Relaxed structures: Fm-3m BaO(100) on Pm-3m KZnF3(110)

3 cells of BaO(100) on 2 of KZnF3(110), with [011] along [001]; the film is strained by +3.4% and −2.5% in the plane and −0.2% along its normal. The learned potential PET-MAD placed the film on the substrate, for up to three pairs of terminations. DFT then relaxed up to 6 Å on each side of the interface, with the rest of the substrate held and the rest of the film rigid, and the same atoms of each slab alone.

The interface (21 Ba, 42 F, 14 K, 21 O and 14 Zn atoms), relaxed in r2SCAN+rVV10:
112
Lattice="4.0344 0 0 0 11.411 0 0 0 51.84" pbc="T T F"
F 2.018 4.292 6.64
F 2.018 9.997 6.64
K 4.034 5.515 7.717
K 4.034 11.221 7.717
F 4.032 2.564 7.799
F 4.032 8.27 7.799
Zn 2.015 2.871 7.857
Zn 2.015 8.576 7.857
F 2.017 1.279 9.051
F 2.017 6.984 9.051
F 2.014 4.135 9.399
F 2.014 9.84 9.399
F 0 0.022 10.646
F 0 5.727 10.646
Zn 2.017 5.703 10.642
Zn 2.017 11.408 10.642
K 0 2.811 10.672
K 0 8.517 10.672
F 2.017 1.426 12.077
F 2.017 4.279 12.077
F 2.017 7.132 12.077
F 2.017 9.985 12.077
K 0 0 13.504
F 0 2.853 13.504
Zn 2.017 2.853 13.504
K 0 5.706 13.504
F 0 8.558 13.504
Zn 2.017 8.558 13.504
F 2.017 1.426 14.93
F 2.017 4.279 14.93
F 2.017 7.132 14.93
F 2.017 9.985 14.93
F 0 0 16.356
Zn 2.017 0 16.356
K 0 2.853 16.356
F 0 5.706 16.356
Zn 2.017 5.706 16.356
K 0 8.558 16.356
F 2.017 1.426 17.783
F 2.017 4.279 17.783
F 2.017 7.132 17.783
F 2.017 9.985 17.783
K 0 0 19.209
F 0 2.853 19.209
Zn 2.017 2.853 19.209
K 0 5.706 19.209
F 0 8.558 19.209
Zn 2.017 8.558 19.209
F 2.017 1.426 20.635
F 2.017 4.279 20.635
F 2.017 7.132 20.635
F 2.017 9.985 20.635
K 0.002 2.842 22.006
K 0.002 8.516 22.034
F 0.002 0.024 22.064
Zn 2.019 5.71 22.095
F 0.002 5.756 22.06
Zn 2.019 11.397 22.066
F 2.019 4.122 23.288
F 2.019 9.819 23.307
F 2.022 1.215 23.679
F 2.022 6.952 23.731
F 0.005 2.62 24.825
Zn 2.022 2.843 24.784
F 0.005 8.312 24.95
Zn 2.022 8.588 24.853
K 0.009 11.298 25.047
K 0.01 5.566 25.264
F 2.027 4.227 26.057
F 2.027 10.033 26.07
O 0.033 1.554 28.727
Ba 2.053 3.49 28.656
O 0.029 5.445 28.748
Ba 2.05 7.333 28.734
Ba 2.049 11.046 28.692
O 0.031 9.182 28.907
O 2.051 7.279 31.336
Ba 0.034 1.585 31.39
O 2.051 3.494 31.357
Ba 0.034 5.381 31.391
Ba 0.034 9.206 31.449
O 2.051 11.113 31.382
O 0.034 1.588 34.172
Ba 2.051 3.49 34.172
O 0.034 5.392 34.172
Ba 2.051 7.293 34.172
O 0.034 9.195 34.172
Ba 2.051 11.097 34.172
Ba 0.034 1.588 36.925
O 2.051 3.49 36.925
Ba 0.034 5.392 36.925
O 2.051 7.293 36.925
Ba 0.034 9.195 36.925
O 2.051 11.097 36.925
O 0.034 1.588 39.678
Ba 2.051 3.49 39.678
O 0.034 5.392 39.678
Ba 2.051 7.293 39.678
O 0.034 9.195 39.678
Ba 2.051 11.097 39.678
Ba 0.036 1.594 42.447
Ba 0.036 5.397 42.447
Ba 0.036 9.201 42.447
O 2.042 3.496 42.507
O 2.042 7.3 42.507
O 2.042 11.104 42.507
O 0.029 1.581 45.026
O 0.029 5.385 45.026
O 0.029 9.188 45.026
Ba 2.05 3.49 45.161
Ba 2.05 7.293 45.161
Ba 2.05 11.097 45.161

The strained slab of Fm-3m BaO(100) alone (21 Ba and 21 O atoms), relaxed in r2SCAN+rVV10:
42
Lattice="4.0344 0 0 0 11.411 0 0 0 30.24" pbc="T T F"
Ba 2.061 3.495 6.894
Ba 2.07 7.299 6.893
Ba 2.064 11.103 6.895
O 0.026 1.576 7.028
O 0.025 5.379 7.028
O 0.025 9.183 7.028
O 2.059 3.495 9.528
O 2.06 7.299 9.528
O 2.059 11.103 9.528
Ba 0.044 1.592 9.608
Ba 0.045 5.396 9.607
Ba 0.049 9.199 9.607
O 0.044 1.59 12.373
Ba 2.061 3.491 12.373
O 0.044 5.393 12.373
Ba 2.061 7.295 12.373
O 0.044 9.197 12.373
Ba 2.061 11.099 12.373
Ba 0.044 1.59 15.126
O 2.061 3.491 15.126
Ba 0.044 5.393 15.126
O 2.061 7.295 15.126
Ba 0.044 9.197 15.126
O 2.061 11.099 15.126
O 0.044 1.59 17.879
Ba 2.061 3.491 17.879
O 0.044 5.393 17.879
Ba 2.061 7.295 17.879
O 0.044 9.197 17.879
Ba 2.061 11.099 17.879
Ba 0.046 1.595 20.648
Ba 0.046 5.399 20.648
Ba 0.046 9.203 20.648
O 2.052 3.498 20.709
O 2.052 7.302 20.709
O 2.052 11.105 20.709
O 0.039 1.583 23.228
O 0.039 5.386 23.228
O 0.039 9.19 23.228
Ba 2.059 3.491 23.363
Ba 2.059 7.295 23.363
Ba 2.059 11.099 23.363
